Relaxed structures: amorphous SiO2/HfO2 with an oxide layer of 75% Tb and 25% Te

Each slab has the added oxide between SiO2 below and HfO2 above. Learned potentials melted, quenched and relaxed it. DFT then relaxed only its middle, for up to 12 steps.

A slab (Hf24O109Si24Tb6Te2), relaxed in r2SCAN:
165
Lattice="10.5 0 0 0 10.5 0 0 0 29" pbc="T T F"
O 7.008 1.477 5.199
O 7.602 4.289 5.232
O 7.91 9.407 5.285
O 3.692 1.853 5.4
O 3.615 4.779 5.5
O 8.846 6.849 5.458
O 2.352 7.379 5.575
O 5.194 10.15 5.604
O 0.074 8.82 5.808
Si 6.789 10.482 5.844
O 2.514 9.981 5.902
Si 7.038 2.917 5.969
Si 9.007 8.393 6.011
Si 7.943 5.652 6.105
Si 3.836 0.393 6.154
Si 3.943 3.288 6.154
Si 2.973 6.073 6.323
Si 1.629 8.667 6.296
O 6.534 6.389 6.417
O 5.534 3.272 6.51
O 8.116 2.613 7.135
O 1.665 5.462 7.074
O 4.109 6.675 7.329
O 2.869 3.189 7.384
O 8.678 5.124 7.469
O 6.96 10.434 7.465
O 8.649 8.45 7.609
O 0.127 3.354 7.688
Si 5.672 6.67 7.748
O 3.984 0.674 7.759
Si 1.584 4.051 7.852
O 1.655 8.47 7.922
Si 9.042 3.619 7.983
O 6.181 8.06 8.444
Si 7.398 9.168 8.385
Si 2.644 9.942 8.519
O 5.913 5.393 8.716
O 1.361 0.377 8.822
O 8.239 3.711 9.411
O 1.765 4.371 9.441
Si 6.926 4.638 9.748
O 3.384 9.419 9.828
O 7.649 9.599 9.909
O 10.307 2.23 10.033
Si 0.919 1.11 10.196
O 5.938 3.558 10.436
O 2.341 1.654 10.793
O 7.559 5.68 10.847
Si 1.282 4.901 10.87
O 10.206 5.25 10.897
O 2.152 6.2 11.282
Si 3.923 9.291 11.361
Si 7.026 9.95 11.382
O 5.397 9.97 11.428
O 0.282 0.261 11.455
O 4.232 7.736 11.648
O 7.481 0.909 11.836
Si 8.877 5.492 11.781
Tb 9.249 2.009 11.912
Si 5.282 3.825 11.862
O 4.628 5.283 11.882
O 1.574 3.8 12.054
Si 3.507 6.417 12.134
Si 2.537 2.486 12.152
O 4.104 2.797 12.2
O 7.638 8.879 12.447
O 2.826 9.77 12.436
O 8.706 4.137 12.729
O 9.086 6.73 12.753
O 6.352 3.519 13.006
Hf 1.107 10.393 13.338
Si 8.728 8.176 13.404
O 2.192 1.718 13.525
O 10.164 8.95 13.598
O 3.155 6.362 13.737
O 10.038 1.35 13.935
Te 5.678 1.396 14.061
Si 7.655 3.942 14.101
O 6.915 5.253 14.632
O 7.395 2.317 14.726
Te 4.141 5.122 14.874
O 8.266 7.981 14.936
O 5.553 10.393 15.141
O 4.659 2.438 15.219
O 9.033 3.964 15.24
O 1.413 10.271 15.339
O 2.557 4.248 15.504
Hf 9.201 1.804 15.74
Tb 2.544 1.679 15.869
Tb 10.149 8.979 15.976
O 4.57 6.422 16.113
O 8.534 10.484 16.107
Tb 8.048 6.138 16.211
Tb 0.539 4.616 16.277
O 10.464 6.759 16.283
O 0.537 2.382 16.697
Tb 6.494 9.766 16.979
O 6.935 7.589 17.508
O 3.745 1.981 17.692
O 6.657 4.77 17.675
O 6.319 1.334 17.874
O 8.837 1.933 17.857
O 9.273 5.163 17.901
O 4.121 4.743 18.045
O 4.547 8.415 18.004
O 9.284 8.39 18.047
Hf 5.266 6.49 18.114
Hf 5.462 3.119 18.167
O 1.423 5.32 18.256
Hf 0.085 6.853 18.372
O 1.586 0.467 18.629
O 1.534 8.15 18.573
Hf 0.082 1.808 18.883
O 7.021 9.85 19.32
Hf 8.043 4.739 19.447
Hf 7.869 8.084 19.446
Hf 3.206 8.529 19.416
Hf 7.727 1.258 19.466
Hf 3.063 1.417 19.47
Hf 2.797 4.673 19.511
O 1.652 2.969 19.584
O 6.811 3.124 19.699
O 6.715 6.423 19.725
O 9.545 0.307 19.856
O 3.877 6.625 19.86
O 4.234 3.142 19.978
O 9.422 3.194 20.02
O 9.395 6.64 20.026
O 4.068 10.255 20.022
O 8.194 1.435 21.628
O 2.944 1.452 21.628
O 2.944 4.946 21.621
O 8.194 4.936 21.622
O 8.194 8.439 21.626
O 2.944 8.454 21.625
O 0.223 1.446 21.824
O 5.473 1.443 21.821
O 0.223 4.943 21.823
O 5.473 4.943 21.817
O 0.221 8.448 21.825
O 5.473 8.446 21.819
Hf 4.358 3.194 22.107
Hf 9.609 3.193 22.109
Hf 4.361 6.695 22.103
Hf 9.611 6.692 22.108
Hf 4.357 10.195 22.11
Hf 9.607 10.195 22.112
Hf 1.694 1.448 23.215
Hf 6.943 1.438 23.212
Hf 1.699 4.946 23.21
Hf 6.946 4.938 23.207
Hf 1.696 8.449 23.212
Hf 6.944 8.439 23.21
O 0.548 3.198 23.64
O 2.991 3.201 23.583
O 5.797 3.191 23.634
O 8.238 3.187 23.58
O 0.553 6.697 23.634
O 2.994 6.698 23.576
O 5.801 6.692 23.631
O 8.243 6.683 23.581
O 0.546 10.2 23.641
O 2.989 10.2 23.585
O 5.796 10.191 23.638
O 8.238 10.184 23.586

A slab (Hf24O109Si24Tb6Te2), relaxed in r2SCAN:
165
Lattice="10.5 0 0 0 10.5 0 0 0 30" pbc="T T F"
O 0.666 5.363 5.396
O 9.705 2.914 5.478
O 4.953 0.424 5.836
O 2.442 7.147 5.765
O 10.183 0.298 5.905
O 7.594 1.298 5.916
O 0.193 8.203 6.002
O 2.316 9.972 6.003
Si 10.303 4.247 6.211
O 4.221 5.457 6.244
Si 0.956 6.766 6.219
Si 9.18 1.547 6.254
O 5.508 2.968 6.372
Si 6.073 1.426 6.518
O 6.653 5.391 6.509
O 4.506 8.368 6.464
Si 0.749 9.684 6.468
Si 3.874 9.891 6.539
O 9.153 5.271 6.67
Si 3.725 6.947 6.701
Si 5.353 4.503 6.889
O 0.578 3.699 7.533
Si 7.882 5.614 7.515
O 0.909 6.389 7.818
O 9.308 1.839 7.853
O 6.154 0.969 8.084
O 0.769 9.697 8.101
O 3.804 10.355 8.103
O 7.91 7.113 8.165
O 3.369 6.848 8.298
O 5.13 4.514 8.51
Si 10.492 2.656 8.628
O 7.689 4.542 8.736
O 1.204 1.643 9.006
Si 2.011 6.292 9.004
Si 4.909 0.551 9.053
Si 0.99 0.084 9.43
Si 6.315 4.752 9.595
O 4.392 1.923 9.742
O 2.252 4.823 9.716
Si 7.745 7.178 9.779
O 9.869 3.348 9.945
O 6.413 6.282 10.151
O 1.534 7.237 10.23
O 5.296 10.079 10.288
O 10.158 0.062 10.371
O 9.061 6.458 10.402
O 2.206 10.088 10.384
O 7.669 8.63 10.477
O 6.14 3.707 10.789
Si 4.947 2.654 11.082
Si 2.419 4.394 11.297
Si 10.006 3.404 11.56
O 3.672 3.453 11.657
O 1.088 3.648 11.837
Si 1.632 7.037 11.845
Si 5.267 10.436 11.883
Si 10.029 0.411 11.959
O 5.612 1.526 12.046
Si 9.229 6.259 12
Si 2.298 9.906 12.004
O 2.598 5.772 12.135
Si 7.766 8.811 12.104
O 9.589 1.963 12.185
O 9.147 4.635 12.226
O 0.174 6.766 12.465
O 2.217 8.373 12.477
O 8.917 9.878 12.528
O 3.767 10.356 12.489
O 1.014 0.205 12.618
O 6.341 9.442 12.592
O 8.128 7.297 12.68
O 7.581 3.023 14.97
Te 1.207 3.385 15.179
O 0.631 5.156 15.351
Te 7.018 1.36 15.507
O 10.092 2.897 15.982
Tb 8.497 4.624 16.329
O 8.499 0.573 16.413
O 1.142 0.912 16.635
O 2.433 3.473 16.593
O 0.467 8.093 16.586
O 3.359 7.101 16.879
O 3.905 0.225 17.021
O 6.519 5.191 16.967
O 6.18 1.836 17.1
O 6.629 8.26 17.086
Tb 1.267 6.18 17.327
Tb 2.231 9.158 17.288
Hf 5.242 6.755 17.524
Tb 8.946 8.383 17.539
Hf 10.016 1.553 17.624
O 9.47 6.087 17.727
Hf 2.776 1.696 17.767
O 8.718 3.359 18.184
Tb 5.708 10.199 18.336
O 9.694 10.319 18.694
O 0.923 2.534 18.829
Tb 6.361 3.53 18.762
O 4.709 5.206 18.847
O 2.123 0.14 18.881
O 4.752 8.156 18.953
O 4.197 2.358 19.066
O 1.155 8.231 19.255
O 0.965 5.454 19.489
O 7.977 8.552 19.527
O 7.141 1.002 19.588
Hf 9.445 4.918 19.565
O 7.534 5.422 19.742
O 4.662 10.404 20.335
Hf 8.502 10.393 20.411
Hf 1.125 10.121 20.494
Hf 4.334 5.091 20.76
Hf 1.047 7.066 20.835
O 10.176 1.087 20.852
Hf 0.979 2.72 20.867
O 9.56 6.467 20.934
O 3.031 6.594 20.917
Hf 7.611 7.148 20.938
Hf 4.471 8.338 20.893
Hf 4.264 1.725 20.974
O 5.637 3.474 21.049
O 5.678 6.536 21.122
O 2.347 1.181 21.187
O 9.851 3.791 21.258
O 2.798 3.718 21.354
O 2.531 8.97 21.426
O 9.961 9.045 21.359
O 6.419 8.933 21.455
O 0.95 2.407 23.03
O 4.453 2.404 23.025
O 7.952 2.408 23.024
O 0.959 7.657 23.012
O 4.453 7.656 23.022
O 7.952 7.658 23.015
O 0.958 4.932 23.214
O 4.456 4.932 23.215
O 7.956 4.935 23.213
O 0.956 10.187 23.208
O 4.457 10.183 23.221
O 7.954 10.185 23.216
Hf 2.706 3.816 23.508
Hf 6.206 3.818 23.504
Hf 9.705 3.82 23.509
Hf 2.705 9.069 23.5
Hf 6.206 9.07 23.506
Hf 9.706 9.073 23.494
Hf 0.955 1.152 24.61
Hf 4.456 1.155 24.61
Hf 7.956 1.157 24.608
Hf 0.958 6.409 24.598
Hf 4.457 6.403 24.605
Hf 7.957 6.408 24.6
O 2.702 0.006 25.029
O 6.208 0.007 25.036
O 9.708 0.009 25.026
O 2.705 2.449 24.984
O 6.203 2.449 24.979
O 9.699 2.453 24.986
O 2.708 5.258 25.03
O 6.207 5.257 25.029
O 9.707 5.263 25.028
O 2.7 7.701 24.975
O 6.209 7.698 24.978
O 9.707 7.703 24.965

A slab (Hf24O109Si24Tb6Te2), relaxed in r2SCAN:
165
Lattice="10.5 0 0 0 10.5 0 0 0 30" pbc="T T F"
O 9.567 7.525 5.396
O 6.724 8.22 5.375
O 1.742 6.793 5.852
O 4.538 7.1 5.896
Si 8.147 7.855 6.164
Si 5.357 8.448 6.313
Si 0.199 6.823 6.374
O 7.968 3.675 6.545
O 10.166 5.298 6.624
Si 3.17 6.574 6.624
O 4.016 9.436 6.655
O 6.979 1.038 6.837
O 5.403 3.307 6.825
O 3.407 5.007 6.876
O 8.493 9.266 6.946
O 7.877 6.436 7.009
Si 6.842 2.643 7.173
Si 8.683 5.002 7.23
O 6.141 8.973 7.67
Si 7.304 10.127 7.658
Si 4.506 4.257 7.791
O 0.11 7.643 7.776
O 3.148 7.397 8.029
Si 3.329 9.028 8.104
O 1.824 9.548 8.353
O 5.345 5.358 8.705
O 6.963 2.756 8.783
O 3.683 3.305 8.803
O 8.854 4.557 8.803
Si 0.592 8.653 8.94
O 7.638 0.006 9.184
O 9.391 1.949 9.43
O 4.172 9.455 9.419
O 10.077 9.801 9.423
Si 8.362 3.193 9.544
O 2.08 5.267 10.07
Si 3.081 3.967 10.209
O 1.033 7.728 10.176
Si 9.86 0.658 10.303
Si 5.331 5.8 10.254
O 4.985 7.332 10.574
O 6.841 5.585 10.726
Si 7.603 9.772 10.731
Si 4.768 8.92 10.794
O 4.381 4.704 10.997
O 0.719 0.913 11.14
O 8.221 3.466 11.143
Si 1.41 6.413 11.06
O 6.056 9.835 11.143
O 2.703 2.794 11.177
O 8.011 8.264 11.348
O 8.681 0.287 11.39
Si 7.381 4.624 11.893
O 0.199 5.826 11.886
O 3.75 9.241 11.989
O 2.467 7.023 12.201
Si 1.281 0.511 12.585
O 8.236 5.767 12.756
Si 7.823 7.435 12.76
O 6.306 4.037 12.924
Si 2.643 8.481 12.889
O 1.227 9.368 12.854
Tb 3.891 2.932 12.954
O 2.626 1.027 13.278
O 1.356 3.632 13.508
O 6.377 7.368 13.459
O 0.203 1.061 13.772
Tb 10.392 5.321 13.91
O 8.971 7.996 13.851
O 3.981 4.722 14.226
Si 0.514 2.571 14.338
O 3.087 8.654 14.44
O 5.105 1.667 14.456
Tb 6.163 5.48 14.618
O 9.575 3.268 14.703
O 1.677 6.207 14.892
Si 3.134 5.668 15.244
Tb 1.734 10.324 15.374
O 8.343 5.926 15.518
O 1.434 2.309 15.773
O 4.371 6.622 15.759
Te 8.749 7.755 15.824
Tb 4.888 8.744 15.853
O 6.58 3.536 16.034
O 7.026 8.325 16.117
Te 5.275 2.077 16.237
Tb 8.517 2.49 16.519
O 2.88 4.611 16.542
O 6.74 0.879 16.632
O 3.506 10.34 16.63
O 10.419 10.294 16.559
Si 1.604 3.6 16.793
O 0.157 4.281 16.884
O 5.148 8.958 18.212
O 2.054 3.294 18.309
O 1.641 8.85 18.334
O 8.694 1.141 18.4
O 8.419 3.751 18.37
O 8.538 9.076 18.42
O 5.132 3.724 18.529
O 5.11 6.194 18.536
O 8.524 6.295 18.513
O 1.597 0.859 18.583
O 1.559 5.985 18.644
Hf 10.393 10.15 18.555
O 5.04 0.971 18.669
Hf 3.322 10.181 18.707
Hf 6.838 10.263 18.686
Hf 10.176 5.076 18.764
Hf 3.418 4.928 18.875
Hf 6.783 4.955 18.942
Hf 8.631 2.344 20.038
O 10.406 3.513 19.997
Hf 1.596 7.586 19.962
Hf 5.096 7.649 19.968
Hf 8.584 7.719 20.02
Hf 1.615 2.228 20.057
Hf 5.069 2.374 20.09
O 10.368 8.729 20.136
O 3.382 8.739 20.171
O 6.786 8.808 20.193
O 6.941 0.974 20.399
O 3.333 3.538 20.358
O 6.87 3.522 20.363
O 3.32 0.978 20.491
O 10.315 1.003 20.465
O 3.382 6.24 20.462
O 6.839 6.253 20.488
O 10.268 6.252 20.475
O 5.104 2.135 22.149
O 8.597 2.141 22.149
O 1.6 7.383 22.144
O 5.095 7.386 22.147
O 8.596 7.388 22.144
O 1.592 2.134 22.152
O 1.598 4.854 22.34
O 5.097 4.856 22.337
O 8.597 4.861 22.344
O 1.595 10.106 22.341
O 5.096 10.108 22.346
O 8.596 10.111 22.34
Hf 3.346 0.72 22.632
Hf 6.846 0.726 22.634
Hf 10.346 0.726 22.633
Hf 3.347 5.972 22.627
Hf 6.846 5.975 22.627
Hf 10.348 5.973 22.627
Hf 1.596 3.387 23.735
Hf 5.098 3.389 23.731
Hf 8.596 3.388 23.736
Hf 1.595 8.634 23.73
Hf 5.095 8.635 23.733
Hf 8.595 8.639 23.729
O 3.349 2.092 24.102
O 6.85 2.094 24.109
O 10.344 2.093 24.11
O 3.346 7.339 24.102
O 6.845 7.343 24.101
O 10.348 7.342 24.098
O 3.347 4.534 24.157
O 6.844 4.537 24.156
O 10.347 4.536 24.159
O 3.343 9.782 24.16
O 6.846 9.784 24.159
O 10.344 9.783 24.157

A slab (Hf24O109Si24Tb6Te2), relaxed in r2SCAN:
165
Lattice="10.5 0 0 0 10.5 0 0 0 30" pbc="T T F"
O 8.241 4.316 5.457
O 5.349 4.508 5.589
O 0.232 5.026 5.576
O 10.277 2.437 5.978
O 2.716 5.594 5.99
O 0.695 7.567 6.047
Si 9.689 3.949 6.162
O 0.072 10.287 6.225
Si 6.854 4.629 6.272
O 8.18 1.117 6.419
Si 1.188 6.043 6.394
O 2.595 9.152 6.405
Si 3.985 4.705 6.515
O 5.634 1.477 6.638
Si 0.996 9.025 6.713
Si 9.772 1.103 6.777
O 3.477 3.138 6.754
O 6.851 6.189 6.781
O 5.046 8.304 7.218
Si 7.044 1.832 7.333
O 6.988 3.467 7.423
Si 4.295 1.884 7.451
Si 3.743 9.258 7.555
Si 5.669 6.847 7.721
O 3.729 0.395 7.768
O 9.613 4.097 7.79
O 4.532 5.652 7.766
O 0.929 5.877 8.005
O 0.747 9.041 8.324
O 9.845 1.242 8.428
O 7.288 1.22 8.83
O 4.702 2.615 8.835
Si 10.188 5.199 8.828
O 3.22 8.6 8.948
O 8.946 6.193 9.113
O 6.398 7.083 9.146
Si 8.718 1.247 9.625
Si 1.729 8.777 9.583
Si 7.603 6.431 10.002
O 0.245 4.504 10.158
Si 4.45 2.643 10.422
O 8.871 2.684 10.411
O 1.323 7.467 10.403
O 3.425 1.415 10.621
O 1.605 10.052 10.579
O 7.227 5.071 10.76
O 8.868 0.183 10.865
O 0.904 2.086 10.902
Si 10.304 3.242 11.045
O 3.898 4.018 11.028
O 7.969 7.622 11.035
Si 2.008 0.963 11.191
O 5.799 2.15 11.277
Si 1.247 7.003 11.961
O 1.903 5.522 12.098
O 4.353 6.443 12.104
Si 3.497 5.109 12.223
O 5.187 9.955 12.243
Tb 7.622 3.798 12.327
Si 5.791 0.897 12.401
O 10.179 6.962 12.367
Si 8.761 0.13 12.538
O 9.864 3.584 12.543
Si 8.676 7.529 12.465
O 2.208 0.933 12.807
O 7.361 1.005 12.855
O 1.978 8.101 12.897
O 8.626 9.067 13.021
O 7.884 6.36 13.304
O 9.882 0.857 13.405
Tb 4.283 8.174 13.357
O 4.846 1.637 13.569
O 3.627 4.333 13.639
Si 3.35 1.041 13.948
O 6.439 4.42 14.196
Tb 0.449 2.435 14.517
Si 6.846 6.031 14.563
O 5.691 7.117 14.64
O 3.399 10.165 14.779
O 2.768 2.198 14.932
Te 1.187 8.557 15.049
Hf 4.726 3.526 15.12
O 9.808 4.187 15.131
O 2.79 7.59 15.209
O 10.439 7.103 15.326
O 7.787 6.005 15.881
Te 9.679 5.564 16.35
O 4.741 4.939 16.378
O 4.858 2.004 16.512
O 0.822 1.708 16.638
Tb 2.97 0.7 16.821
Tb 3.167 6.3 16.867
O 1.446 9.158 16.922
O 1.248 5.175 17.029
O 4.49 10.284 18.439
Tb 5.904 1.925 18.519
O 7.186 3.778 18.469
O 4.612 7.089 18.534
O 7.144 10.45 18.539
Hf 0.414 1.898 18.585
O 9.847 3.686 18.592
O 7.171 7.149 18.614
O 9.944 0.022 18.653
O 4.608 3.87 18.714
O 1.982 7.038 18.674
O 9.999 7.151 18.715
O 2.042 0.68 18.948
Hf 6.041 5.378 18.918
Hf 0.68 8.811 18.91
Hf 6.074 8.829 18.988
Hf 0.799 5.253 19.075
O 1.796 3.329 19.202
Hf 8.531 0.137 20.141
Hf 8.498 3.599 20.131
Hf 3.457 0.001 20.17
Hf 3.439 3.742 20.239
Hf 3.349 7.135 20.192
Hf 8.582 7.12 20.187
O 7.426 1.873 20.28
O 2.185 8.896 20.298
O 7.418 5.375 20.424
O 4.396 1.841 20.52
O 2.241 5.421 20.506
O 7.421 8.858 20.492
O 9.966 1.864 20.569
O 9.943 5.366 20.644
O 4.769 5.472 20.646
O 4.749 8.839 20.619
O 9.958 8.858 20.639
O 3.549 0.122 22.304
O 8.799 0.125 22.307
O 3.551 3.628 22.306
O 8.801 3.622 22.306
O 3.55 7.123 22.305
O 8.8 7.126 22.305
O 0.826 0.122 22.502
O 6.08 0.124 22.503
O 0.831 3.623 22.502
O 6.079 3.623 22.504
O 0.828 7.119 22.503
O 6.079 7.125 22.501
Hf 4.967 1.873 22.786
Hf 10.215 1.873 22.788
Hf 4.965 5.374 22.789
Hf 10.215 5.371 22.789
Hf 4.965 8.875 22.788
Hf 10.214 8.871 22.788
Hf 2.301 0.121 23.889
Hf 7.553 0.123 23.893
Hf 2.303 3.623 23.892
Hf 7.553 3.623 23.893
Hf 2.302 7.12 23.892
Hf 7.551 7.124 23.891
O 1.158 1.873 24.315
O 3.599 1.875 24.257
O 6.407 1.873 24.317
O 8.85 1.876 24.264
O 1.156 5.371 24.319
O 3.599 5.376 24.264
O 6.406 5.375 24.316
O 8.847 5.374 24.261
O 1.158 8.871 24.312
O 3.6 8.873 24.263
O 6.408 8.876 24.315
O 8.85 8.874 24.264

A slab (Hf24O109Si24Tb6Te2), relaxed in r2SCAN:
165
Lattice="10.5 0 0 0 10.5 0 0 0 29" pbc="T T F"
O 6.974 1.133 5.007
O 1.548 0.157 5.231
O 4.211 0.313 5.187
O 9.504 0.503 5.197
O 8.792 3.213 5.197
Si 8.408 1.641 5.595
O 10.424 8.464 5.724
O 9.564 5.928 5.845
Si 5.689 0.572 5.857
Si 2.854 0.858 5.903
Si 0.152 10.073 5.89
O 3.076 2.492 5.978
Si 8.686 4.574 6.142
O 7.142 5.053 6.123
O 6.045 9.573 6.352
Si 9.586 7.378 6.622
O 4.683 4.481 6.74
O 8.088 7.968 6.721
O 5.433 1.809 6.894
Si 4.251 2.934 7.04
O 8.391 1.663 7.23
Si 5.97 5.375 7.187
O 5.741 6.997 7.266
Si 6.633 8.383 7.264
O 2.651 0.529 7.513
O 0.215 10.229 7.526
O 0.504 2.255 7.568
O 9.149 4.119 7.636
Si 9.465 2.589 8.032
Si 1.196 0.878 8.147
O 10.138 7.206 8.155
O 3.826 2.789 8.579
O 6.43 4.784 8.623
O 6.766 9.087 8.707
O 9.32 2.437 9.617
O 1.418 0.567 9.725
Si 10.272 7.32 9.78
O 0.736 8.575 9.897
O 5.11 0.255 9.986
Si 6.554 10.006 9.987
Si 3.546 3.317 10.074
O 2.195 4.166 10.13
Si 6.181 4.734 10.205
O 7.623 0.702 10.262
O 0.312 5.907 10.397
Si 8.093 2.219 10.648
O 7.102 3.483 10.607
O 4.663 4.368 10.6
O 8.995 7.721 10.739
Si 1.504 9.724 10.701
O 6.379 6.217 10.808
O 2.932 8.88 10.949
O 3.582 2.06 11.107
Si 1.213 4.842 11.225
O 6.449 8.936 11.183
Si 4.719 0.936 11.394
O 0.418 3.524 11.769
Si 6.233 7.467 11.816
O 1.043 10.121 12.149
O 8.678 2.367 12.171
O 5.937 1.491 12.271
Si 8.834 8.123 12.337
Si 3.546 8.835 12.446
O 1.907 5.542 12.518
O 4.71 7.597 12.451
O 4.06 10.402 12.536
O 8.732 9.68 12.737
Si 10.115 2.764 12.926
O 7.459 7.374 12.864
O 10.066 7.594 13.235
O 5.991 5.154 13.557
Tb 3.816 5.561 13.741
Tb 7.832 0.89 13.794
O 10.284 1.43 13.764
O 2.737 8.473 13.798
O 10.052 3.921 14.12
Tb 0.206 9.729 14.087
Tb 4.61 1.551 14.198
O 3.534 3.446 14.231
Tb 0.578 6.094 14.446
O 6.526 2.669 14.626
O 5.996 10.242 14.554
Te 6.709 4.456 15.116
O 2.505 5.528 15.509
O 8.674 10.43 15.635
O 1.581 10.443 15.705
Si 10.195 3.495 15.785
O 1.005 7.794 15.786
O 4.757 8.049 15.757
Te 6.503 8.866 15.809
Hf 2.764 8.711 15.953
O 8.877 2.653 16.116
O 1.196 2.871 16.113
O 5.101 4.839 16.095
Hf 3.182 3.6 16.236
O 4.393 1.944 16.268
O 10.248 5.041 16.319
O 6.305 10.125 17.225
Hf 8.332 0.886 17.355
O 6.626 7.161 17.375
O 3.345 10.078 17.412
Hf 1.458 0.807 17.508
O 3.014 7.543 17.672
Tb 1.205 6.203 17.779
O 10.184 1.669 18.045
O 6.657 2.01 17.989
O 2.857 2.162 18.044
Hf 4.81 6.382 17.98
O 9.764 7.246 17.988
Hf 4.808 0.943 18.129
O 3.388 4.793 18.065
Hf 8.057 6.301 18.496
O 8.872 9.955 18.588
O 1.198 9.815 18.844
O 8.586 4.399 18.895
O 6.15 5.17 18.917
O 1.022 4.481 19.176
Hf 3.076 8.817 19.435
Hf 10.057 3.082 19.526
Hf 6.718 3.335 19.506
Hf 10.013 8.644 19.47
Hf 2.783 3.469 19.573
O 4.495 7.297 19.736
O 4.374 10.3 19.678
O 4.779 2.551 19.776
O 1.306 7.475 19.9
O 8.3 2.145 20.047
O 8.329 7.388 20.04
O 1.323 2.12 20.063
O 3.014 3.372 21.628
O 6.525 3.37 21.63
O 10.021 3.372 21.631
O 3.017 8.619 21.622
O 6.525 8.62 21.624
O 10.02 8.62 21.623
O 3.016 0.843 21.822
O 6.522 0.842 21.82
O 10.018 0.843 21.825
O 3.02 6.092 21.823
O 6.518 6.09 21.819
O 10.017 6.091 21.823
Hf 1.267 1.959 22.114
Hf 4.769 1.956 22.107
Hf 8.27 1.96 22.112
Hf 1.267 7.206 22.105
Hf 4.769 7.207 22.108
Hf 8.269 7.208 22.105
Hf 3.017 4.62 23.214
Hf 6.518 4.622 23.213
Hf 10.018 4.621 23.216
Hf 3.017 9.867 23.209
Hf 6.52 9.871 23.209
Hf 10.018 9.868 23.211
O 1.267 0.514 23.64
O 4.769 0.515 23.632
O 8.268 0.517 23.639
O 1.27 3.324 23.59
O 4.765 3.325 23.578
O 8.273 3.326 23.589
O 1.267 5.768 23.637
O 4.77 5.768 23.64
O 8.264 5.769 23.637
O 1.271 8.571 23.579
O 4.769 8.575 23.578
O 8.271 8.574 23.581
